Relaxed structures from a DFT study of MoOCl4 adsorbed on Ru(0001), with a quarter layer of O in hcp hollows (2×2)

They can include metastable forms and reference structures, such as a clean host or a free molecule. Learned potentials proposed many of the starting structures, and made any amorphous part.

A slab (Cl4MoO5Ru64), relaxed in r2SCAN+rVV10 with the first 32 atoms held:
74
Lattice="10.788 0 0 -5.394 9.3427 0 0 0 28" pbc="T T F"
Ru 0 1.557 5
Ru 2.697 1.557 5
Ru 5.394 1.557 5
Ru 8.091 1.557 5
Ru -1.349 3.893 5
Ru 1.349 3.893 5
Ru 4.045 3.893 5
Ru 6.743 3.893 5
Ru -2.697 6.229 5
Ru 0 6.229 5
Ru 2.697 6.229 5
Ru 5.394 6.229 5
Ru -4.045 8.564 5
Ru -1.349 8.564 5
Ru 1.349 8.564 5
Ru 4.045 8.564 5
Ru 1.349 0.779 7.126
Ru 4.045 0.779 7.126
Ru 6.743 0.779 7.126
Ru 9.44 0.779 7.126
Ru 0 3.114 7.126
Ru 2.697 3.114 7.126
Ru 5.394 3.114 7.126
Ru 8.091 3.114 7.126
Ru -1.349 5.45 7.126
Ru 1.349 5.45 7.126
Ru 4.045 5.45 7.126
Ru 6.743 5.45 7.126
Ru -2.697 7.786 7.126
Ru 0 7.786 7.126
Ru 2.697 7.786 7.126
Ru 5.394 7.786 7.126
Ru 0.007 1.555 9.21
Ru 5.401 1.561 9.228
Ru -2.696 6.228 9.229
Ru 2.703 6.225 9.214
Ru 2.715 1.547 9.257
Ru 8.093 1.53 9.259
Ru -1.328 3.907 9.253
Ru 1.34 3.908 9.26
Ru 4.053 3.902 9.293
Ru 6.717 3.909 9.27
Ru 0.006 6.2 9.27
Ru 5.389 6.209 9.287
Ru -4.027 8.547 9.252
Ru -1.371 8.577 9.262
Ru 1.375 8.575 9.27
Ru 4.028 8.568 9.265
Ru 1.401 0.744 11.283
Ru 6.84 0.732 11.349
Ru 9.334 0.726 11.332
Ru 8.101 3.112 11.262
Ru -0.012 3.238 11.314
Ru -1.259 5.394 11.35
Ru 0.022 7.771 11.263
Ru 5.39 7.819 11.335
Ru 4.023 0.734 11.357
Ru 2.672 3.089 11.374
Ru 5.403 3.219 11.352
Ru 1.271 5.411 11.356
Ru 4.123 5.404 11.37
Ru 6.659 5.394 11.353
Ru -2.672 7.838 11.368
Ru 2.689 7.871 11.354
O 0.01 1.574 12.479
O 5.474 1.606 12.468
O -2.698 6.14 12.472
O 2.691 6.232 12.485
O 2.333 2.589 13.417
Cl -2.054 9.002 13.439
Cl 5.507 8.289 13.738
Mo 1.354 1.275 14.007
Cl -0.346 2.391 15.091
Cl 2.118 0.64 16.07

A slab (Cl4MoO5Ru64), relaxed in r2SCAN+rVV10 with the first 32 atoms held:
74
Lattice="10.788 0 0 -5.394 9.3427 0 0 0 28" pbc="T T F"
Ru 0 1.557 5
Ru 2.697 1.557 5
Ru 5.394 1.557 5
Ru 8.091 1.557 5
Ru -1.349 3.893 5
Ru 1.349 3.893 5
Ru 4.045 3.893 5
Ru 6.743 3.893 5
Ru -2.697 6.229 5
Ru 0 6.229 5
Ru 2.697 6.229 5
Ru 5.394 6.229 5
Ru -4.045 8.564 5
Ru -1.349 8.564 5
Ru 1.349 8.564 5
Ru 4.045 8.564 5
Ru 1.349 0.779 7.126
Ru 4.045 0.779 7.126
Ru 6.743 0.779 7.126
Ru 9.44 0.779 7.126
Ru 0 3.114 7.126
Ru 2.697 3.114 7.126
Ru 5.394 3.114 7.126
Ru 8.091 3.114 7.126
Ru -1.349 5.45 7.126
Ru 1.349 5.45 7.126
Ru 4.045 5.45 7.126
Ru 6.743 5.45 7.126
Ru -2.697 7.786 7.126
Ru 0 7.786 7.126
Ru 2.697 7.786 7.126
Ru 5.394 7.786 7.126
Ru 0.005 1.552 9.211
Ru 5.397 1.563 9.208
Ru -2.697 6.22 9.223
Ru 2.706 6.221 9.223
Ru 2.702 1.537 9.264
Ru 8.097 1.537 9.262
Ru -1.327 3.893 9.272
Ru 1.331 3.893 9.272
Ru 4.074 3.9 9.276
Ru 6.719 3.905 9.274
Ru 0.004 6.195 9.264
Ru 5.398 6.198 9.263
Ru -4.015 8.584 9.259
Ru -1.367 8.566 9.253
Ru 1.375 8.559 9.254
Ru 4.016 8.586 9.257
Ru 1.43 0.727 11.346
Ru 3.961 0.709 11.323
Ru 6.833 0.706 11.323
Ru 9.363 0.73 11.344
Ru 2.716 3.1 11.324
Ru 8.07 3.1 11.322
Ru -1.241 5.392 11.339
Ru 1.249 5.395 11.337
Ru 0 7.786 11.258
Ru 5.394 7.813 11.259
Ru -2.674 7.887 11.337
Ru 2.676 7.886 11.341
Ru 0 3.189 11.352
Ru 5.396 3.179 11.418
Ru 4.107 5.44 11.395
Ru 6.685 5.448 11.399
O 5.402 1.437 12.524
O 0.004 1.538 12.475
O -2.584 6.25 12.459
O 2.595 6.248 12.46
Cl 5.407 6.662 13.282
Cl 7.847 2.944 13.736
Cl 2.917 2.96 13.745
Mo 5.372 3.035 14.013
O 5.405 4.442 14.897
Cl 5.383 1.306 15.521

A slab (Cl4MoO5Ru64), relaxed in r2SCAN+rVV10 with the first 32 atoms held:
74
Lattice="10.788 0 0 -5.394 9.3427 0 0 0 28" pbc="T T F"
Ru 0 1.557 5
Ru 2.697 1.557 5
Ru 5.394 1.557 5
Ru 8.091 1.557 5
Ru -1.349 3.893 5
Ru 1.349 3.893 5
Ru 4.045 3.893 5
Ru 6.743 3.893 5
Ru -2.697 6.229 5
Ru 0 6.229 5
Ru 2.697 6.229 5
Ru 5.394 6.229 5
Ru -4.045 8.564 5
Ru -1.349 8.564 5
Ru 1.349 8.564 5
Ru 4.045 8.564 5
Ru 1.349 0.779 7.126
Ru 4.045 0.779 7.126
Ru 6.743 0.779 7.126
Ru 9.44 0.779 7.126
Ru 0 3.114 7.126
Ru 2.697 3.114 7.126
Ru 5.394 3.114 7.126
Ru 8.091 3.114 7.126
Ru -1.349 5.45 7.126
Ru 1.349 5.45 7.126
Ru 4.045 5.45 7.126
Ru 6.743 5.45 7.126
Ru -2.697 7.786 7.126
Ru 0 7.786 7.126
Ru 2.697 7.786 7.126
Ru 5.394 7.786 7.126
Ru 0.005 1.555 9.212
Ru 5.395 1.562 9.226
Ru -2.7 6.226 9.225
Ru 2.71 6.222 9.21
Ru 2.692 1.541 9.274
Ru 8.099 1.519 9.259
Ru -1.312 3.905 9.259
Ru 1.333 3.901 9.261
Ru 4.068 3.904 9.273
Ru 6.714 3.91 9.259
Ru -0.007 6.208 9.255
Ru 5.395 6.203 9.276
Ru -4.034 8.577 9.273
Ru -1.374 8.579 9.261
Ru 1.363 8.581 9.255
Ru 4.03 8.574 9.261
Ru 3.949 0.718 11.337
Ru 6.828 0.705 11.342
Ru 9.36 0.738 11.343
Ru 2.697 3.14 11.324
Ru 8.112 3.102 11.258
Ru -0.004 3.204 11.343
Ru -1.242 5.413 11.342
Ru 1.248 5.411 11.322
Ru 0.001 7.785 11.256
Ru 5.374 7.775 11.324
Ru -2.692 7.9 11.337
Ru 2.682 7.891 11.322
Ru 1.419 0.739 11.354
Ru 5.416 3.164 11.396
Ru 4.111 5.412 11.421
Ru 6.71 5.406 11.398
O 5.366 1.448 12.459
O -0.009 1.562 12.476
O -2.616 6.308 12.46
O 2.6 6.283 12.528
Cl 7.098 3.687 13.273
Cl 2.677 3.407 13.737
Cl 5.154 7.668 13.745
Mo 3.986 5.506 14.022
O 5.183 4.781 14.918
Cl 2.475 6.367 15.514

A slab (Cl4MoO5Ru64), relaxed in rev-vdW-DF2 with the first 32 atoms held:
74
Lattice="10.8452 0 0 -5.4226 9.3922 0 0 0 28.1484" pbc="T T F"
Ru 0 1.565 5.027
Ru 2.711 1.565 5.027
Ru 5.423 1.565 5.027
Ru 8.134 1.565 5.027
Ru -1.356 3.914 5.027
Ru 1.356 3.914 5.027
Ru 4.066 3.914 5.027
Ru 6.779 3.914 5.027
Ru -2.711 6.262 5.027
Ru 0 6.262 5.027
Ru 2.711 6.262 5.027
Ru 5.423 6.262 5.027
Ru -4.066 8.609 5.027
Ru -1.356 8.609 5.027
Ru 1.356 8.609 5.027
Ru 4.066 8.609 5.027
Ru 1.356 0.783 7.164
Ru 4.066 0.783 7.164
Ru 6.779 0.783 7.164
Ru 9.49 0.783 7.164
Ru 0 3.131 7.164
Ru 2.711 3.131 7.164
Ru 5.423 3.131 7.164
Ru 8.134 3.131 7.164
Ru -1.356 5.479 7.164
Ru 1.356 5.479 7.164
Ru 4.066 5.479 7.164
Ru 6.779 5.479 7.164
Ru -2.711 7.827 7.164
Ru 0 7.827 7.164
Ru 2.711 7.827 7.164
Ru 5.423 7.827 7.164
Ru 8.135 1.54 9.306
Ru 0.007 1.564 9.257
Ru 2.728 1.558 9.305
Ru 5.429 1.569 9.278
Ru -1.339 3.928 9.3
Ru 1.351 3.927 9.306
Ru 4.071 3.922 9.34
Ru 6.754 3.929 9.317
Ru 0.006 6.235 9.316
Ru 5.417 6.245 9.336
Ru -2.71 6.261 9.279
Ru 2.718 6.258 9.264
Ru -4.051 8.593 9.3
Ru -1.376 8.621 9.31
Ru 1.381 8.62 9.316
Ru 4.052 8.613 9.313
Ru 1.405 0.749 11.341
Ru 8.143 3.129 11.322
Ru 0.024 7.811 11.324
Ru 4.047 0.737 11.415
Ru 6.875 0.737 11.409
Ru 9.389 0.735 11.391
Ru -0.013 3.249 11.37
Ru 5.431 3.233 11.411
Ru -1.268 5.423 11.409
Ru 1.28 5.442 11.416
Ru 4.143 5.433 11.43
Ru 6.697 5.424 11.412
Ru -2.685 7.877 11.426
Ru 2.703 7.91 11.413
Ru 5.421 7.861 11.402
Ru 2.684 3.102 11.451
O 5.504 1.614 12.537
O -2.711 6.172 12.54
O 0.009 1.585 12.551
O 2.706 6.265 12.553
O 2.332 2.602 13.46
Cl -2.075 9.054 13.497
Cl 5.552 8.343 13.807
Mo 1.366 1.26 14.078
Cl -0.336 2.339 15.208
Cl 2.196 0.652 16.135

A slab (Cl4MoO5Ru64), relaxed in vdW-DF2 with the first 32 atoms held:
74
Lattice="11.1785 0 0 -5.5893 9.6809 0 0 0 29.0136" pbc="T T F"
Ru 0 1.613 5.181
Ru 2.795 1.613 5.181
Ru 5.589 1.613 5.181
Ru 8.384 1.613 5.181
Ru -1.398 4.034 5.181
Ru 1.398 4.034 5.181
Ru 4.191 4.034 5.181
Ru 6.987 4.034 5.181
Ru -2.795 6.455 5.181
Ru 0 6.455 5.181
Ru 2.795 6.455 5.181
Ru 5.589 6.455 5.181
Ru -4.191 8.874 5.181
Ru -1.398 8.874 5.181
Ru 1.398 8.874 5.181
Ru 4.191 8.874 5.181
Ru 1.398 0.807 7.384
Ru 4.191 0.807 7.384
Ru 6.987 0.807 7.384
Ru 9.782 0.807 7.384
Ru 0 3.227 7.384
Ru 2.795 3.227 7.384
Ru 5.589 3.227 7.384
Ru 8.384 3.227 7.384
Ru -1.398 5.647 7.384
Ru 1.398 5.647 7.384
Ru 4.191 5.647 7.384
Ru 6.987 5.647 7.384
Ru -2.795 8.068 7.384
Ru 0 8.068 7.384
Ru 2.795 8.068 7.384
Ru 5.589 8.068 7.384
Ru 0.006 1.611 9.537
Ru 2.801 6.451 9.539
Ru 2.817 1.605 9.594
Ru 5.592 1.617 9.56
Ru 8.387 1.584 9.593
Ru -1.377 4.05 9.586
Ru 1.389 4.05 9.598
Ru 4.196 4.045 9.638
Ru 6.956 4.053 9.605
Ru 0.008 6.421 9.602
Ru 5.583 6.436 9.632
Ru -2.795 6.458 9.562
Ru -4.175 8.854 9.59
Ru -1.421 8.888 9.595
Ru 1.428 8.886 9.603
Ru 4.174 8.879 9.602
Ru 9.66 0.75 11.746
Ru 1.461 0.766 11.676
Ru 8.395 3.224 11.66
Ru -0.017 3.37 11.723
Ru 0.025 8.051 11.658
Ru 5.581 8.104 11.749
Ru 4.163 0.754 11.765
Ru 7.096 0.755 11.761
Ru 2.763 3.204 11.784
Ru 5.598 3.346 11.767
Ru -1.297 5.585 11.76
Ru 1.306 5.603 11.77
Ru 4.282 5.594 11.787
Ru 6.891 5.584 11.768
Ru -2.766 8.13 11.775
Ru 2.784 8.168 11.767
O 0.025 1.628 12.889
O 5.676 1.663 12.875
O -2.793 6.364 12.877
O 2.785 6.459 12.892
O 2.353 2.657 13.936
Cl -2.135 9.345 13.97
Cl 5.686 8.617 14.263
Mo 1.332 1.346 14.538
Cl -0.452 2.488 15.574
Cl 2.085 0.719 16.658

A slab (Cl4MoO5Ru64), relaxed in rev-vdW-DF2 with the first 32 atoms held:
74
Lattice="10.8452 0 0 -5.4226 9.3922 0 0 0 28.1484" pbc="T T F"
Ru 0 1.565 5.027
Ru 2.711 1.565 5.027
Ru 5.423 1.565 5.027
Ru 8.134 1.565 5.027
Ru -1.356 3.914 5.027
Ru 1.356 3.914 5.027
Ru 4.066 3.914 5.027
Ru 6.779 3.914 5.027
Ru -2.711 6.262 5.027
Ru 0 6.262 5.027
Ru 2.711 6.262 5.027
Ru 5.423 6.262 5.027
Ru -4.066 8.609 5.027
Ru -1.356 8.609 5.027
Ru 1.356 8.609 5.027
Ru 4.066 8.609 5.027
Ru 1.356 0.783 7.164
Ru 4.066 0.783 7.164
Ru 6.779 0.783 7.164
Ru 9.49 0.783 7.164
Ru 0 3.131 7.164
Ru 2.711 3.131 7.164
Ru 5.423 3.131 7.164
Ru 8.134 3.131 7.164
Ru -1.356 5.479 7.164
Ru 1.356 5.479 7.164
Ru 4.066 5.479 7.164
Ru 6.779 5.479 7.164
Ru -2.711 7.827 7.164
Ru 0 7.827 7.164
Ru 2.711 7.827 7.164
Ru 5.423 7.827 7.164
Ru 2.716 1.541 9.309
Ru 8.136 1.538 9.312
Ru 0.002 1.562 9.28
Ru 5.43 1.559 9.274
Ru -1.338 3.925 9.318
Ru 1.341 3.936 9.293
Ru 4.084 3.926 9.31
Ru 6.755 3.928 9.323
Ru 0.012 6.235 9.3
Ru 5.438 6.235 9.316
Ru -2.704 6.253 9.267
Ru 2.727 6.279 9.25
Ru -4.043 8.613 9.315
Ru -1.374 8.615 9.312
Ru 1.369 8.623 9.316
Ru 4.059 8.632 9.314
Ru 5.42 7.826 11.33
Ru 1.458 0.719 11.397
Ru 3.975 0.733 11.395
Ru 2.705 3.148 11.362
Ru 8.13 3.122 11.358
Ru -0.001 3.21 11.393
Ru 5.408 3.233 11.402
Ru -1.304 5.427 11.41
Ru 6.695 5.437 11.421
Ru 1.305 5.455 11.422
Ru 4.157 5.452 11.409
Ru 0.009 7.814 11.369
Ru -2.719 7.911 11.405
Ru 2.725 7.885 11.386
Ru 6.843 0.74 11.452
Ru 9.433 0.735 11.462
O 0.099 1.56 12.522
O 5.331 1.584 12.523
O -2.729 6.263 12.549
O 2.758 6.276 12.633
Cl 8.139 1.731 13.372
Cl 2.558 3.366 13.778
Cl 0.117 7.594 13.786
Mo 0.997 5.286 13.912
O -0.404 4.461 14.333
Cl 2.171 5.956 15.78

A slab (Cl4MoO5Ru64), relaxed in vdW-DF2 with the first 32 atoms held:
74
Lattice="11.1785 0 0 -5.5893 9.6809 0 0 0 29.0136" pbc="T T F"
Ru 0 1.613 5.181
Ru 2.795 1.613 5.181
Ru 5.589 1.613 5.181
Ru 8.384 1.613 5.181
Ru -1.398 4.034 5.181
Ru 1.398 4.034 5.181
Ru 4.191 4.034 5.181
Ru 6.987 4.034 5.181
Ru -2.795 6.455 5.181
Ru 0 6.455 5.181
Ru 2.795 6.455 5.181
Ru 5.589 6.455 5.181
Ru -4.191 8.874 5.181
Ru -1.398 8.874 5.181
Ru 1.398 8.874 5.181
Ru 4.191 8.874 5.181
Ru 1.398 0.807 7.384
Ru 4.191 0.807 7.384
Ru 6.987 0.807 7.384
Ru 9.782 0.807 7.384
Ru 0 3.227 7.384
Ru 2.795 3.227 7.384
Ru 5.589 3.227 7.384
Ru 8.384 3.227 7.384
Ru -1.398 5.647 7.384
Ru 1.398 5.647 7.384
Ru 4.191 5.647 7.384
Ru 6.987 5.647 7.384
Ru -2.795 8.068 7.384
Ru 0 8.068 7.384
Ru 2.795 8.068 7.384
Ru 5.589 8.068 7.384
Ru -2.788 6.445 9.542
Ru 2.804 6.469 9.532
Ru 0 1.607 9.556
Ru 2.801 1.587 9.6
Ru 5.597 1.606 9.551
Ru 8.387 1.582 9.603
Ru -1.378 4.049 9.604
Ru 4.209 4.047 9.599
Ru 1.385 4.061 9.58
Ru 6.961 4.051 9.611
Ru 0.018 6.424 9.589
Ru 5.607 6.423 9.603
Ru -4.164 8.88 9.603
Ru -1.416 8.881 9.603
Ru 1.412 8.888 9.608
Ru 4.182 8.9 9.602
Ru 1.514 0.735 11.748
Ru 4.085 0.747 11.747
Ru 2.789 3.249 11.708
Ru 8.38 3.217 11.701
Ru -0.006 3.319 11.729
Ru 0.014 8.054 11.716
Ru 5.586 8.067 11.669
Ru 2.813 8.151 11.736
Ru 9.711 0.744 11.816
Ru 7.068 0.752 11.801
Ru 5.574 3.347 11.751
Ru -1.336 5.581 11.751
Ru 1.321 5.609 11.815
Ru 4.303 5.614 11.759
Ru 6.888 5.599 11.775
Ru -2.802 8.163 11.756
O 0.1 1.613 12.849
O 5.501 1.63 12.847
O -2.805 6.448 12.883
O 2.858 6.479 12.984
Cl 8.393 1.888 13.842
Cl 2.696 3.492 14.231
Cl 0.175 7.873 14.239
Mo 1.201 5.551 14.409
O -0.203 4.731 14.891
Cl 2.508 6.295 16.215
